Relaxed surfaces of Ni2Si (Pnma)

Miller indices refer to the conventional cell with roughly a = 5.0 Å, b = 3.7 Å, c = 7.0 Å. A slab's termination, or an adsorbate's site, needn't be the most stable one. Unless it was free, the lattice is the bulk crystal's, which may come from another functional.

A (210) slab (40 Ni and 20 Si atoms), relaxed in r2SCAN:
60
Lattice="7.0057 0 0 0 8.8912 0 0 0 22.8893" pbc="T T F"
Si 6.133 4.338 6.955
Si 4.376 8.784 6.955
Ni 5.638 2.069 7.138
Ni 4.871 6.514 7.138
Ni 3.917 4.072 7.255
Ni 6.592 8.518 7.255
Si 0.864 1.475 7.593
Ni 3.123 1.672 7.566
Ni 1.344 3.781 7.619
Si 2.639 5.92 7.593
Ni 0.38 6.118 7.566
Ni 2.159 8.227 7.619
Ni 4.966 0.639 9.119
Si 4.338 2.872 9.059
Ni 5.542 5.085 9.119
Si 6.171 7.318 9.059
Ni 6.613 2.734 9.266
Ni 3.895 7.179 9.266
Ni 0.444 0.302 9.587
Ni 3.059 4.747 9.587
Si 2.725 0.216 9.672
Ni 2.064 2.447 9.713
Si 0.778 4.661 9.672
Ni 1.439 6.893 9.713
Si 6.216 1.501 11.127
Ni 4.943 3.704 11.129
Si 4.292 5.946 11.127
Ni 5.565 8.15 11.129
Ni 3.935 1.378 11.286
Ni 6.573 5.824 11.286
Ni 0.432 3.405 11.603
Ni 3.07 7.85 11.603
Ni 1.44 1.079 11.76
Si 2.713 3.282 11.762
Ni 2.063 5.524 11.76
Si 0.789 7.728 11.762
Si 4.281 0.121 13.217
Ni 5.567 2.336 13.177
Si 6.228 4.567 13.217
Ni 4.942 6.781 13.177
Ni 6.561 0.035 13.303
Ni 3.947 4.481 13.303
Ni 3.11 2.049 13.623
Ni 0.392 6.495 13.623
Si 0.835 1.911 13.83
Ni 1.464 4.144 13.77
Si 2.668 6.356 13.83
Ni 2.039 8.589 13.77
Ni 4.847 1.002 15.27
Ni 6.626 3.11 15.323
Si 4.367 3.308 15.296
Ni 5.661 5.447 15.27
Ni 3.882 7.556 15.323
Si 6.142 7.754 15.296
Ni 0.414 0.71 15.635
Ni 3.089 5.156 15.635
Ni 2.135 2.714 15.752
Ni 1.368 7.16 15.752
Si 2.63 0.444 15.934
Si 0.873 4.89 15.934

A (100) slab (24 Ni and 12 Si atoms), relaxed in r2SCAN:
36
Lattice="3.698 0 0 0 7.0057 0 0 0 28.3705" pbc="T T F"
Ni 0.925 1.337 7.172
Si 2.774 2.566 7.742
Ni 0.925 3.85 7.831
Si 0.925 6.151 7.817
Ni 2.774 0.365 8.468
Ni 2.774 4.967 8.978
Ni 0.925 2.006 9.519
Ni 0.925 6.54 10.115
Si 0.925 4.243 10.186
Si 2.774 0.807 10.668
Ni 2.774 3.074 10.884
Ni 2.774 5.547 11.499
Ni 0.925 1.412 11.967
Ni 0.925 3.928 12.497
Si 0.925 6.188 12.743
Si 2.774 2.692 13.121
Ni 2.774 0.41 13.371
Ni 2.774 4.906 13.969
Ni 0.925 2.1 14.402
Ni 0.925 6.596 15
Si 0.925 4.314 15.25
Si 2.774 0.818 15.627
Ni 2.774 3.078 15.874
Ni 2.774 5.594 16.404
Ni 0.925 1.459 16.871
Ni 0.925 3.932 17.487
Si 0.925 6.199 17.703
Si 2.774 2.763 18.185
Ni 2.774 0.466 18.256
Ni 2.774 5 18.851
Ni 0.925 2.039 19.392
Ni 0.925 6.641 19.902
Ni 2.774 3.156 20.54
Si 2.774 0.855 20.553
Si 0.925 4.44 20.629
Ni 2.774 5.669 21.198

A (013) slab (48 Ni and 24 Si atoms), relaxed in r2SCAN:
72
Lattice="4.9349 0 0 0 13.1209 0 0 0 24.3762" pbc="T T F"
Si 1.45 3.387 7.077
Ni 0.832 5.614 7.145
Si 1.017 9.948 7.077
Ni 1.636 12.174 7.145
Ni 0.252 1.245 7.191
Ni 2.215 7.805 7.191
Si 3.491 5.916 7.311
Si 3.911 12.477 7.311
Ni 4.059 3.653 7.364
Ni 3.343 10.214 7.364
Ni 2.728 1.501 7.486
Ni 4.674 8.061 7.486
Si 1.441 0.347 9.004
Ni 2.267 4.68 8.956
Si 1.026 6.907 9.004
Ni 0.201 11.241 8.956
Ni 0.809 2.581 9.165
Ni 1.658 9.142 9.165
Ni 4.08 0.522 9.384
Si 3.46 2.744 9.351
Ni 3.323 7.082 9.384
Si 3.942 9.304 9.351
Ni 4.722 4.988 9.495
Ni 2.681 11.548 9.495
Ni 2.253 1.552 10.957
Si 1.042 3.802 11.041
Ni 1.63 6.015 11.043
Ni 0.215 8.112 10.957
Si 1.425 10.362 11.041
Ni 0.837 12.575 11.043
Ni 3.307 3.975 11.314
Ni 4.095 10.535 11.314
Si 3.904 6.196 11.389
Si 3.498 12.756 11.389
Ni 4.709 1.874 11.47
Ni 2.693 8.434 11.47
Ni 0.226 4.994 12.906
Ni 2.241 11.554 12.906
Si 1.031 0.672 12.987
Si 1.437 7.232 12.987
Ni 1.628 2.893 13.062
Ni 0.839 9.453 13.062
Ni 3.305 0.853 13.334
Si 3.893 3.066 13.335
Ni 4.098 7.413 13.334
Si 3.51 9.626 13.335
Ni 2.682 5.316 13.419
Ni 4.72 11.876 13.419
Ni 0.213 1.88 14.881
Ni 2.254 8.44 14.881
Si 1.475 4.124 15.025
Ni 0.855 6.346 14.992
Si 0.993 10.684 15.025
Ni 1.612 12.906 14.992
Ni 4.126 4.286 15.212
Ni 3.277 10.847 15.212
Ni 2.668 2.187 15.42
Si 3.494 6.52 15.372
Ni 4.734 8.748 15.42
Si 3.909 13.081 15.372
Ni 2.206 5.367 16.89
Ni 0.261 11.927 16.89
Ni 0.876 3.214 17.012
Ni 1.592 9.775 17.012
Si 1.444 0.951 17.065
Si 1.024 7.512 17.065
Ni 4.103 1.254 17.232
Ni 4.682 5.623 17.185
Ni 3.299 7.814 17.232
Ni 2.72 12.183 17.185
Si 3.485 3.48 17.299
Si 3.918 10.04 17.299

A (101) slab (24 Ni and 12 Si atoms), relaxed in r2SCAN:
36
Lattice="3.698 0 0 0 8.5693 0 0 0 25.3096" pbc="T T F"
Si 0.925 1.23 7.138
Ni 2.774 2.828 7.343
Si 0.925 4.167 7.582
Ni 2.774 5.421 7.583
Ni 0.925 7.553 7.669
Ni 2.774 0.619 8.287
Si 2.774 7.091 9.064
Ni 0.925 2.321 9.153
Ni 0.925 5.717 9.363
Ni 2.774 3.914 9.615
Ni 0.925 8.399 10.035
Si 2.774 1.622 10.311
Si 0.925 4.144 10.995
Ni 2.774 5.918 11.157
Ni 0.925 1.843 11.703
Ni 2.774 8.453 11.752
Si 0.925 7.068 11.95
Ni 2.774 3.502 12.217
Ni 0.925 5.067 13.093
Si 2.774 1.501 13.359
Ni 0.925 0.116 13.558
Ni 2.774 6.726 13.606
Ni 0.925 2.652 14.153
Si 2.774 4.426 14.315
Si 0.925 6.947 14.999
Ni 2.774 0.171 15.275
Ni 0.925 4.655 15.695
Ni 2.774 2.852 15.946
Si 0.925 1.479 16.246
Ni 2.774 6.249 16.156
Ni 0.925 7.95 17.023
Ni 2.774 1.016 17.641
Ni 0.925 3.148 17.727
Si 2.774 4.403 17.727
Ni 0.925 5.742 17.967
Si 2.774 7.339 18.171
